Relaxed surfaces of MoTe2 (P21/m)

Miller indices refer to the conventional cell with roughly a = 6.3 Å, b = 3.5 Å, c = 13.9 Å, beta = 93.9°. A slab's termination, or an adsorbate's site, needn't be the most stable one. Unless it was free, the lattice is the bulk crystal's, which may come from another functional.

A (11-3) slab (20 Mo and 40 Te atoms), relaxed in r2SCAN+D4:
60
Lattice="7.2236 0 0 1.6255 16.8329 0 0 0 28.8433" pbc="T T F"
Te 7.307 9.644 7.118
Te 3.688 9.456 7.511
Te 8.036 15.597 8.702
Te 4.418 15.97 8.82
Te 6.441 2.882 9.119
Te 2.84 2.421 9.171
Mo 1.574 9.615 9.276
Mo 5.819 9.668 9.279
Mo 0.69 0.725 9.604
Mo 4.945 0.713 9.659
Te 5.431 12.184 9.803
Te 1.84 12.001 10.122
Te 3.708 8.492 10.62
Te 7.314 8.234 10.995
Te 4.619 4.608 11.574
Mo 6.863 10.832 11.698
Mo 6.022 2.355 11.76
Te 0.998 4.153 11.898
Mo 3.991 11.089 11.871
Te 4.585 0.067 12.14
Te 0.982 0.46 12.106
Mo 3.146 2.404 12.091
Te 3.804 13.702 12.505
Te 7.44 13.28 12.849
Te 1.83 10.158 13.365
Te 5.455 9.663 13.627
Te 3.015 6.294 14.14
Mo 4.412 3.996 14.184
Mo 5.221 12.257 14.286
Te 6.629 5.8 14.375
Te 6.605 2.255 14.469
Mo 2.415 12.632 14.557
Te 2.995 1.762 14.704
Mo 1.598 4.06 14.659
Te 2.181 15.226 15.216
Te 5.806 14.731 15.478
Te 7.419 11.609 15.995
Te 3.832 11.187 16.338
Te 5.029 7.596 16.737
Te 1.425 7.989 16.703
Mo 2.864 5.652 16.752
Te 5.012 3.903 16.945
Mo 3.645 13.799 16.972
Mo 7.212 5.701 17.083
Mo 7.996 14.057 17.145
Te 1.392 3.448 17.269
Te 7.545 16.655 17.849
Te 3.927 16.397 18.224
Te 5.796 12.887 18.721
Te 2.205 12.705 19.041
Mo 1.065 7.343 19.184
Mo 5.321 7.33 19.239
Mo 1.816 15.221 19.564
Mo 6.062 15.273 19.567
Te 6.792 5.174 19.724
Te 3.17 5.635 19.672
Te 3.218 8.919 20.023
Te 6.824 9.292 20.142
Te 3.948 15.433 21.332
Te 7.553 15.245 21.726

A (112) slab (16 Mo and 32 Te atoms), relaxed in r2SCAN+D4 with the first 14 atoms held:
48
Lattice="7.2236 0 0 2.8388 15.6743 0 0 0 26.4546" pbc="T T F"
Mo 3.415 15.231 11.68
Mo 7.799 14.868 11.985
Te 6.979 8.317 12.924
Te 7.523 12.335 12.869
Mo 4.763 6.584 12.992
Te 3.326 8.872 13.147
Te 3.938 12.877 13.127
Te 2.75 0.298 13.327
Te 3.361 4.303 13.307
Te 6.933 4.858 13.531
Mo 1.924 6.591 13.463
Te 6.388 0.839 13.586
Mo 8.951 13.982 14.47
Mo 6.112 13.618 14.774
Te 1.001 0.255 7.061
Te 4.6 0.43 7.449
Mo 6.742 0.419 9.221
Mo 2.487 0.481 9.21
Te 8.721 9.227 9.523
Te 5.076 9.786 9.576
Te 9.198 13.629 9.992
Te 5.602 13.863 10.305
Te 5.074 5.64 10.445
Te 4.636 1.683 10.472
Mo 6.545 7.823 10.483
Te 1.53 6.102 10.574
Mo 3.625 7.904 10.736
Te 1.012 2.064 10.752
Te 5.309 7.101 15.714
Te 5.69 11.112 15.699
Mo 3.152 5.344 15.795
Te 1.697 7.607 15.949
Te 9.284 11.492 15.979
Te 1.729 3.029 16.091
Te 5.3 3.422 16.085
Mo 7.517 5.351 16.159
Te 3.916 14.962 16.168
Te 7.549 15.21 16.482
Mo 7.177 12.745 17.242
Mo 4.214 12.674 17.255
Mo 1.34 3.998 18.463
Mo 5.595 4.022 18.528
Te 3.449 5.773 18.687
Te 7.071 6.228 18.694
Te 9.317 12.733 19.014
Te 5.693 12.963 19.398
Te 3.481 2.575 19.54
Te 7.089 2.139 19.592

A (101) slab (8 Mo and 16 Te atoms), relaxed in r2SCAN+D4:
24
Lattice="3.4913 0 0 0 15.8972 0 0 0 26.4098" pbc="T T F"
Te 0.873 5.088 7.172
Te 0.873 10.554 8.39
Te 0.873 14.36 8.906
Mo 2.618 4.808 9.267
Mo 2.618 12.385 9.45
Te 2.618 7.37 9.976
Te 0.873 3.177 10.515
Mo 0.873 5.814 11.327
Mo 0.873 13.444 11.495
Te 2.618 11.429 11.927
Te 2.618 15.555 12.083
Te 0.873 8.075 13.031
Te 2.618 5.063 13.379
Te 0.873 13.48 14.327
Te 0.873 1.709 14.483
Mo 2.618 15.592 14.915
Mo 2.618 7.325 15.083
Te 2.618 9.961 15.894
Te 0.873 5.768 16.434
Mo 0.873 0.753 16.96
Mo 0.873 8.33 17.143
Te 2.618 14.675 17.504
Te 2.618 2.584 18.02
Te 2.618 8.05 19.238

A (110) slab (16 Mo and 32 Te atoms), relaxed in r2SCAN+D4 with the first 18 atoms held:
48
Lattice="7.2236 0 0 -0.5359 14.3073 0 0 0 27.2829" pbc="T T F"
Mo 4.424 14.168 11.601
Te 5.291 8.565 11.963
Te 1.639 9.163 11.953
Te 2.75 1.401 12.406
Te 6.388 2 12.433
Mo 3.076 6.995 12.702
Mo 0.237 7.186 13.133
Te 4.149 12.18 13.402
Te 0.563 12.78 13.429
Te 1.674 5.018 13.881
Te 5.245 5.616 13.871
Mo 6.112 0.013 14.234
Mo 2.737 14.104 14.656
Te 3.604 8.502 15.019
Te -0.049 9.099 15.009
Te 1.062 1.337 15.462
Te 4.701 1.937 15.489
Mo 1.388 6.932 15.758
Te 0.462 13.057 6.718
Te 4.071 13.456 6.953
Te 3.374 8.698 8.388
Te -0.205 8.017 8.458
Mo 1.949 14.206 8.545
Mo 6.201 14.146 8.59
Te 4.634 1.524 9.198
Te 1.002 1.941 9.361
Mo 4.824 7.146 9.905
Mo 1.922 7.317 10.12
Te 5.827 12.208 10.283
Te 2.248 12.565 10.46
Te 3.367 5.118 10.735
Te -0.188 5.616 10.689
Mo 0.559 0.038 11.26
Mo 5.789 7.087 16.106
Te 2.466 12.151 16.556
Te 6.016 12.659 16.594
Te 3.558 5.276 16.824
Te -0.008 4.917 16.991
Mo 4.439 0.019 17.249
Mo 1.006 14.139 17.464
Te 5.34 8.911 18.079
Te 1.712 8.487 18.232
Mo 3.861 6.832 18.809
Mo 6.831 6.779 18.764
Te 6.563 0.601 18.959
Te 2.983 1.357 19.014
Te 1.742 6.002 20.362
Te 5.349 5.601 20.584

A (11-2) slab (16 Mo and 32 Te atoms), relaxed in r2SCAN+D4 with the first 14 atoms held:
48
Lattice="7.2236 0 0 3.3129 15.4417 0 0 0 26.5617" pbc="T T F"
Mo 8.612 8.699 11.744
Mo 5.773 9.045 12.064
Te 1.099 0.009 12.953
Te 5.488 11.545 13.029
Mo 6.112 1.743 13.083
Te 7.997 14.89 13.165
Te 9.14 11 13.275
Te 3.558 7.896 13.363
Te 4.701 4.006 13.474
Mo 3.273 1.711 13.556
Te 7.21 7.351 13.609
Te 1.062 3.445 13.686
Mo 6.925 9.851 14.575
Mo 4.086 10.196 14.895
Te 4.259 12.964 6.791
Te 7.87 13.407 6.846
Te 1.794 8.226 7.095
Te 5.398 7.982 7.474
Te 4.582 1.12 7.84
Te 0.964 1.571 7.845
Mo 5.753 14.803 7.924
Mo 10.005 14.777 7.99
Mo 3.275 7.853 9.225
Mo 7.541 7.915 9.245
Te 7.167 10.348 10.096
Mo 0.519 0.597 10.345
Te 9.617 13.715 10.322
Te 6.039 14.104 10.342
Te 3.588 10.094 10.405
Te 5.427 6.619 10.453
Te 6.338 2.842 10.636
Mo 4.881 0.575 10.711
Te 1.808 6.229 10.727
Te 2.73 2.331 10.857
Mo 4.406 2.957 15.854
Te 3.648 12.665 15.913
Te 6.497 1.15 15.958
Te 2.953 0.685 16.07
Mo 1.482 2.868 16.108
Te 1.897 8.775 16.22
Te 7.257 12.276 16.186
Te 5.53 8.534 16.522
Te 6.534 4.254 17.098
Te 2.959 4.79 17.09
Mo 5.146 10.968 17.384
Mo 9.404 11.024 17.399
Te 7.287 10.909 19.156
Te 3.665 10.706 19.537

A (111) slab (16 Mo and 32 Te atoms), relaxed in r2SCAN+D4 with the first 20 atoms held:
48
Lattice="7.2236 0 0 1.1514 14.6918 0 0 0 26.3944" pbc="T T F"
Te 6.979 8.638 11.083
Te 3.326 9.225 11.197
Mo 4.763 6.949 11.479
Mo 1.727 14.493 11.525
Mo 1.924 7.046 11.94
Mo 6.112 14.194 11.893
Te 3.361 4.77 12.221
Te 6.933 5.357 12.336
Te 2.75 0.841 13.002
Te 6.388 1.422 13.153
Te 5.836 11.875 13.242
Te 2.251 12.456 13.393
Te 5.291 7.94 14.059
Te 1.639 8.527 14.173
Mo 3.076 6.251 14.455
Mo 7.263 13.795 14.501
Mo 7.461 6.348 14.916
Mo 4.424 13.496 14.869
Te 1.674 4.072 15.197
Te 5.245 4.659 15.311
Te 2.148 14.252 6.865
Te 5.749 14.538 7.204
Te 1.488 8.865 7.553
Te 5.071 9.524 7.606
Mo 6.524 7.694 8.775
Mo 6.74 0.182 8.943
Mo 2.477 0.253 8.914
Mo 3.618 7.818 9.013
Te 5.059 5.542 9.154
Te 1.513 6.027 9.192
Te 4.634 1.663 9.929
Te 1.002 2.09 10.137
Te 7.512 12.598 10.161
Te 3.925 12.907 10.419
Te 1.076 0.39 15.975
Te 4.712 0.699 16.233
Te 3.998 11.207 16.257
Te 7.59 11.634 16.465
Te 3.487 7.27 17.202
Te 7.165 7.755 17.241
Mo 1.382 5.479 17.381
Mo 2.523 13.044 17.48
Mo 5.484 13.115 17.452
Mo 5.7 5.603 17.619
Te 7.152 3.773 18.788
Te 3.512 4.432 18.842
Te 7.626 13.451 19.191
Te 4.003 13.737 19.53

A (11-1) slab (16 Mo and 32 Te atoms), relaxed in r2SCAN+D4 with the first 20 atoms held:
48
Lattice="7.2236 0 0 -2.2233 14.5682 0 0 0 26.3377" pbc="T T F"
Te 0.563 13.244 10.975
Te 4.149 12.652 11.074
Mo 0.576 0.351 11.439
Mo 3.076 7.435 11.478
Mo 4.96 0.228 11.897
Mo 0.237 7.712 11.859
Te 6.388 2.495 12.263
Te 2.75 1.903 12.362
Te 5.245 6.332 12.91
Te 1.674 5.75 13.046
Te -0.049 9.977 13.292
Te 3.604 9.394 13.427
Te -1.124 13.823 13.976
Te 2.461 13.231 14.075
Mo 6.112 0.93 14.44
Mo 1.388 8.014 14.479
Mo 3.273 0.807 14.898
Mo 5.773 8.291 14.86
Te 4.701 3.074 15.264
Te 1.062 2.482 15.363
Te 3.49 7.872 6.832
Te -0.132 7.562 7.158
Te 2.307 13.17 7.431
Te -1.335 12.485 7.482
Mo 0.115 14.279 8.704
Mo 4.968 7.089 8.849
Mo 2.012 7.153 8.881
Mo 4.433 14.143 8.945
Te 4.552 1.355 9.2
Te 0.874 1.844 9.169
Te -0.1 5.636 9.801
Te 3.5 5.202 10.006
Te 1.629 9.376 10.189
Te 5.278 9.061 10.438
Te 3.571 6.665 15.899
Te -0.004 6.351 16.149
Te 5.349 10.524 16.332
Te 1.725 10.091 16.537
Te 4.297 14.372 17.138
Te 0.752 13.883 17.168
Mo 4.416 1.584 17.393
Mo -0.387 8.574 17.457
Mo 3.881 8.637 17.489
Mo 1.51 1.447 17.634
Te 6.542 2.556 18.907
Te 2.961 3.241 18.856
Te 1.757 8.164 19.18
Te 5.359 7.854 19.506

A (213) slab (24 Mo and 48 Te atoms), relaxed in r2SCAN+D4 with the first 28 atoms held:
72
Lattice="9.4205 0 0 -2.0683 16.1441 0 0 0 28.6888" pbc="T T F"
Te 3.831 7.983 12.235
Mo 2.729 10.454 12.155
Te 4.451 12.507 12.44
Mo 5.553 10.037 12.52
Te 7.636 0.229 12.919
Mo 2.47 1.658 13.098
Te 6.152 4.095 13.093
Te 7.899 11.419 13.232
Te 7.217 7.985 13.52
Mo 5.294 1.602 13.653
Te -0.457 15.309 13.659
Te 0.128 3.03 13.833
Mo 0.142 9.367 14.231
Te 1.244 6.896 14.311
Te 1.863 11.421 14.516
Mo 2.965 8.95 14.597
Te 2.98 15.287 14.995
Mo 9.302 0.571 15.175
Te 3.564 3.009 15.169
Te 5.311 10.332 15.308
Te 4.629 6.898 15.596
Mo 2.706 0.515 15.73
Te 6.376 14.222 15.735
Te 6.96 1.944 15.909
Mo 6.975 8.28 16.308
Te 8.076 5.81 16.388
Te -0.724 10.334 16.593
Mo 0.378 7.864 16.673
Te 5.694 11.868 7.144
Te 0.097 3.627 7.38
Te 0.346 14.242 7.576
Te -0.271 10.12 8.179
Mo -1.466 12.489 8.236
Te 3.416 2.864 8.669
Te 3.685 13.473 8.758
Mo 1.325 12.142 8.894
Mo 7.683 3.816 9.207
Te 5.424 5.084 9.16
Te 3.131 10.077 9.27
Te 6.764 1.379 9.426
Mo 1.054 3.455 9.863
Mo 5.321 11.531 10.116
Te 6.435 9.074 10.151
Te 7.006 13.63 10.38
Mo -1.274 11.106 10.521
Te 0.755 1.096 10.797
Mo 5.064 2.763 11.03
Te -0.559 5.162 11.152
Te 1.01 12.642 11.372
Te 4.199 0.3 11.518
Te 0.403 9.026 11.47
Mo 7.873 2.647 11.624
Te 2.864 4.242 11.791
Te 0.253 14.084 17.039
Mo 4.663 15.678 17.199
Te 0.981 1.882 17.296
Te 2.597 9.324 17.484
Te 3.663 13.172 17.678
Mo -1.946 15.561 17.788
Te 4.445 1.122 18.022
Te 2.003 5.976 18.141
Mo 4.396 7.287 18.111
Mo 7.196 6.906 18.59
Te 6.03 9.309 18.681
Mo 2.062 14.905 18.952
Te 5.423 5.13 19.289
Te 7.845 0.805 19.389
Te 0.037 7.632 19.648
Mo 4.849 14.517 19.62
Te 7.103 13.243 19.663
Te -0.3 15.468 20.15
Te 3.009 14.695 21.44

A (213) slab (36 Mo and 72 Te atoms), relaxed in r2SCAN+D4 with the first 28 atoms held:
108
Lattice="9.4205 0 0 -2.0683 16.1441 0 0 0 34.9184" pbc="T T F"
Mo 9.302 0.571 15.175
Te 3.564 3.009 15.169
Te 5.311 10.332 15.308
Te 4.629 6.898 15.596
Mo 2.706 0.515 15.73
Te 6.376 14.222 15.735
Te 6.96 1.944 15.909
Mo 6.975 8.28 16.308
Te 8.076 5.81 16.388
Te -0.724 10.334 16.593
Mo 0.378 7.864 16.673
Te 0.392 14.2 17.072
Te 0.977 1.922 17.246
Mo 4.646 15.629 17.251
Te 2.723 9.246 17.385
Te 2.041 5.812 17.673
Te 3.788 13.135 17.812
Mo -1.95 15.573 17.806
Te 4.373 0.857 17.986
Mo 4.387 7.194 18.384
Te 5.489 4.723 18.465
Mo 7.21 6.777 18.75
Te 6.109 9.248 18.669
Te 7.225 13.114 19.148
Te 7.809 0.836 19.322
Mo 2.059 14.542 19.328
Te 0.136 8.159 19.461
Te -0.547 4.725 19.749
Te 5.723 11.845 7.14
Te 0.114 3.641 7.418
Te 0.364 14.209 7.582
Te -0.279 10.099 8.226
Mo -1.454 12.476 8.262
Te 3.425 2.9 8.686
Te 3.688 13.454 8.739
Mo 1.331 12.118 8.927
Mo 7.694 3.82 9.242
Te 5.445 5.112 9.2
Te 3.142 10.051 9.215
Te 6.756 1.392 9.437
Mo 1.061 3.459 9.903
Mo 5.323 11.519 10.093
Te 6.441 9.062 10.156
Te 6.997 13.623 10.388
Mo -1.289 11.096 10.561
Te 0.732 1.095 10.792
Mo 5.065 2.785 11.039
Te -0.557 5.149 11.208
Te 0.983 12.65 11.385
Te 4.172 0.332 11.494
Te 0.38 9.007 11.48
Mo 7.869 2.636 11.654
Te 2.874 4.3 11.793
Mo 2.713 10.448 12.035
Te 3.847 7.999 12.199
Te 4.419 12.516 12.374
Mo 5.567 10.055 12.5
Te 7.608 0.183 12.936
Mo 2.451 1.758 13.034
Te 6.164 4.102 13.115
Te 7.877 11.413 13.312
Te 7.204 7.97 13.526
Mo 5.292 1.607 13.625
Te -0.431 15.372 13.648
Te 0.118 3.028 13.892
Mo 0.133 9.336 14.249
Te 1.27 6.886 14.328
Te 1.897 11.373 14.476
Mo 2.996 8.946 14.563
Te 2.971 15.28 14.979
Te 1.199 12.063 19.911
Mo 4.886 14.498 19.868
Te -0.275 15.927 20.072
Mo 1.787 6.083 20.488
Te 2.928 3.62 20.612
Te 3.517 8.135 20.747
Mo 4.659 5.686 20.903
Te 4.653 12.045 21.167
Mo -0.534 13.466 21.438
Te 3.119 15.853 21.406
Te 6.972 7.116 21.514
Te 6.36 3.483 21.636
Te -1.395 10.969 21.949
Mo 2.325 13.32 22.028
Te 6.573 14.903 22.116
Mo 8.634 5.036 22.471
Te 0.348 2.501 22.645
Te 0.919 7.062 22.845
Mo 2.03 4.609 22.904
Te 1.905 10.784 23.275
Mo 6.328 12.45 23.398
Te 0.601 14.747 23.553
Te 4.216 6.079 23.752
Te 5.323 9.948 23.861
Mo -0.291 12.294 24.015
Mo 6.03 4.024 24.099
Te 3.672 2.693 24.283
Te 4.06 14.025 24.254
Mo 8.816 3.675 24.771
Te 7.631 6.052 24.801
Mo 3.715 11.661 25.15
Te 6.993 1.96 25.484
Te 7.444 13.703 25.608
Mo 6.495 11.281 25.821
Te 1.647 4.314 25.871
Te -0.688 9.972 25.859
Te 1.349 12.19 26.369
Te 4.654 11.46 27.64

A (10-7) slab (24 Mo and 48 Te atoms), relaxed in r2SCAN+D4:
72
Lattice="3.4913 0 0 0 45.9386 0 0 0 28.869" pbc="T T F"
Te 2.618 2.805 7.692
Te 0.873 6.458 7.7
Te 0.873 27.073 7.766
Te 0.873 45.911 9.1
Mo 2.618 4.985 9.215
Te 2.618 23.951 9.174
Te 0.873 20.767 9.483
Te 2.618 42.637 9.511
Mo 2.618 28.072 9.551
Mo 0.873 2.744 9.744
Te 0.873 30.107 10.143
Mo 0.873 25.873 10.241
Te 2.618 17.839 10.981
Te 0.873 39.83 11.067
Mo 2.618 44.861 11.055
Mo 2.618 21.937 11.172
Te 0.873 5.046 11.261
Te 0.873 14.69 11.37
Te 2.618 1.679 11.647
Te 2.618 36.588 11.604
Mo 0.873 42.625 11.564
Mo 0.873 19.802 12.012
Te 2.618 26.984 11.971
Te 0.873 23.869 12.231
Te 2.618 11.806 12.896
Mo 2.618 15.887 13.037
Mo 2.618 38.862 13.068
Te 0.873 44.84 13.11
Te 0.873 33.861 13.204
Te 0.873 8.671 13.284
Te 2.618 41.634 13.526
Te 2.618 20.971 13.698
Te 2.618 30.65 13.745
Mo 0.873 36.65 13.656
Mo 0.873 13.771 13.915
Te 0.873 17.846 14.045
Te 2.618 5.79 14.824
Mo 2.618 9.865 14.954
Te 0.873 38.924 15.124
Te 0.873 2.664 15.171
Mo 2.618 32.924 15.213
Te 0.873 27.94 15.343
Te 2.618 14.965 15.585
Te 2.618 35.714 15.665
Mo 0.873 7.748 15.832
Te 2.618 24.734 15.759
Mo 0.873 30.712 15.801
Te 0.873 11.83 15.973
Te 2.618 45.705 16.638
Mo 2.618 3.834 16.857
Te 0.873 42.59 16.898
Te 0.873 21.957 17.222
Mo 2.618 26.949 17.305
Te 0.873 32.986 17.265
Te 2.618 8.946 17.499
Te 2.618 18.589 17.608
Mo 0.873 1.699 17.697
Mo 0.873 24.713 17.814
Te 2.618 29.745 17.802
Te 0.873 5.797 17.888
Mo 2.618 43.701 18.628
Te 2.618 39.468 18.726
Mo 2.618 20.892 19.125
Mo 0.873 41.503 19.318
Te 2.618 2.869 19.386
Te 0.873 26.938 19.358
Mo 0.873 18.651 19.654
Te 0.873 45.624 19.695
Te 2.618 23.663 19.769
Te 2.618 42.501 21.103
Te 2.618 17.178 21.169
Te 0.873 20.831 21.178
